Relaxed surfaces of MgCuAs (P4/nmm)

Miller indices refer to the conventional cell with roughly a = 4.0 Å, c = 6.2 Å. A slab's termination, or an adsorbate's site, needn't be the most stable one. Unless it was free, the lattice is the bulk crystal's, which may come from another functional.

A (001) slab (4 As, 4 Cu and 4 Mg atoms), relaxed in r2SCAN:
12
Lattice="3.9612 0 0 0 3.9612 0 0 0 24.6068" pbc="T T F"
Mg 0.99 0.99 7.308
As 2.971 2.971 7.47
Cu 2.971 0.99 9.205
Cu 0.99 2.971 9.205
As 0.99 0.99 10.77
Mg 2.971 2.971 11.17
Mg 0.99 0.99 13.437
As 2.971 2.971 13.837
Cu 2.971 0.99 15.402
Cu 0.99 2.971 15.402
As 0.99 0.99 17.137
Mg 2.971 2.971 17.299

A (001) slab with H added as an adsorbate (8 As, 8 Cu, 1 H and 8 Mg atoms, net moment 0.3 μB), relaxed in r2SCAN with the first 16 atoms held:
25
Lattice="3.9612 3.9612 0 -3.9612 3.9612 0 0 0 24.6068" pbc="T T F"
Mg 0.99 0.99 6.058
Mg 0.99 4.952 6.058
As -0.99 2.971 6.22
As 2.971 2.971 6.22
Cu -0.99 0.99 7.955
Cu -2.971 2.971 7.955
Cu 0.99 2.971 7.955
Cu -0.99 4.952 7.955
As 0.99 0.99 9.52
As 0.99 4.952 9.52
Mg -0.99 2.971 9.92
Mg 2.971 2.971 9.92
Mg 0.99 0.99 12.187
Mg 0.99 4.952 12.187
As -0.99 2.971 12.587
As 2.971 2.971 12.587
Cu 1.045 2.971 14.195
Cu 2.97 4.898 14.193
Cu -0.991 5.006 14.195
Cu 0.937 6.931 14.193
As 0.988 0.988 15.753
As 0.991 4.952 15.753
Mg -0.991 2.971 16.119
Mg 2.975 2.976 16.532
H 2.986 2.987 18.244

A (001) slab with H added as an adsorbate (8 As, 8 Cu, 1 H and 8 Mg atoms, net moment 0.5 μB), relaxed in r2SCAN with the first 16 atoms held:
25
Lattice="3.9612 3.9612 0 -3.9612 3.9612 0 0 0 24.6068" pbc="T T F"
Mg 0.99 0.99 6.058
Mg 0.99 4.952 6.058
As -0.99 2.971 6.22
As 2.971 2.971 6.22
Cu -0.99 0.99 7.955
Cu -2.971 2.971 7.955
Cu 0.99 2.971 7.955
Cu -0.99 4.952 7.955
As 0.99 0.99 9.52
As 0.99 4.952 9.52
Mg -0.99 2.971 9.92
Mg 2.971 2.971 9.92
Mg 0.99 0.99 12.187
Mg 0.99 4.952 12.187
As -0.99 2.971 12.587
As 2.971 2.971 12.587
Cu -2.971 3.078 14.1
Cu -0.939 4.955 14.07
Cu 2.933 4.954 14.071
Cu 0.999 2.729 14.392
As 0.997 5.142 15.712
Mg -1.178 3.305 16.147
Mg 3.166 3.303 16.139
As 1.006 1.586 16.655
H 1.166 2.546 17.887

A (001) slab with CH3 added as an adsorbate (8 As, 1 C, 8 Cu, 3 H and 8 Mg atoms), relaxed in r2SCAN with the first 16 atoms held:
28
Lattice="3.9612 3.9612 0 -3.9612 3.9612 0 0 0 24.6068" pbc="T T F"
Mg 0.99 0.99 6.058
Mg 0.99 4.952 6.058
As -0.99 2.971 6.22
As 2.971 2.971 6.22
Cu -0.99 0.99 7.955
Cu -2.971 2.971 7.955
Cu 0.99 2.971 7.955
Cu -0.99 4.952 7.955
As 0.99 0.99 9.52
As 0.99 4.952 9.52
Mg -0.99 2.971 9.92
Mg 2.971 2.971 9.92
Mg 0.99 0.99 12.187
Mg 0.99 4.952 12.187
As -0.99 2.971 12.587
As 2.971 2.971 12.587
Cu -0.991 1.054 14.194
Cu -2.905 2.971 14.195
Cu 0.926 2.972 14.193
Cu -0.99 4.886 14.193
As 0.991 0.992 15.752
As 0.989 4.953 15.753
Mg 2.972 2.973 16.087
Mg -0.983 2.977 16.579
C -1.01 2.913 18.67
H -1.163 1.894 19.038
H -0.073 3.275 19.101
H -1.814 3.529 19.084

A (001) slab with CH3 added as an adsorbate (8 As, 1 C, 8 Cu, 3 H and 8 Mg atoms), relaxed in r2SCAN with the first 16 atoms held:
28
Lattice="3.9612 3.9612 0 -3.9612 3.9612 0 0 0 24.6068" pbc="T T F"
Mg 0.99 0.99 6.058
Mg 0.99 4.952 6.058
As -0.99 2.971 6.22
As 2.971 2.971 6.22
Cu -0.99 0.99 7.955
Cu -2.971 2.971 7.955
Cu 0.99 2.971 7.955
Cu -0.99 4.952 7.955
As 0.99 0.99 9.52
As 0.99 4.952 9.52
Mg -0.99 2.971 9.92
Mg 2.971 2.971 9.92
Mg 0.99 0.99 12.187
Mg 0.99 4.952 12.187
As -0.99 2.971 12.587
As 2.971 2.971 12.587
Cu -0.99 4.945 14.092
Cu -0.99 1.007 14.224
Cu -2.998 3.033 14.205
Cu 1.017 3.033 14.205
As -2.846 5.033 15.698
As 0.865 5.033 15.699
Mg -0.99 3.108 16.307
Mg 2.971 4.313 16.928
C -0.99 2.162 18.356
H -1.868 2.695 18.74
H -0.1 2.672 18.746
H -1.007 1.234 18.965

A (001) slab (8 As, 8 Cu and 8 Mg atoms), relaxed in r2SCAN with the first 16 atoms held:
24
Lattice="3.9612 3.9612 0 -3.9612 3.9612 0 0 0 24.6068" pbc="T T F"
Mg 0.99 0.99 6.058
Mg 0.99 4.952 6.058
As -0.99 2.971 6.22
As 2.971 2.971 6.22
Cu -0.99 0.99 7.955
Cu -2.971 2.971 7.955
Cu 0.99 2.971 7.955
Cu -0.99 4.952 7.955
As 0.99 0.99 9.52
As 0.99 4.952 9.52
Mg -0.99 2.971 9.92
Mg 2.971 2.971 9.92
Mg 0.99 0.99 12.187
Mg 0.99 4.952 12.187
As -0.99 2.971 12.587
As 2.971 2.971 12.587
Cu -0.99 0.99 14.148
Cu -2.971 2.971 14.148
Cu 0.99 2.971 14.148
Cu -0.99 4.951 14.148
As 0.99 0.99 15.886
As 0.99 4.952 15.887
Mg -0.99 2.971 16.044
Mg 2.971 2.971 16.043
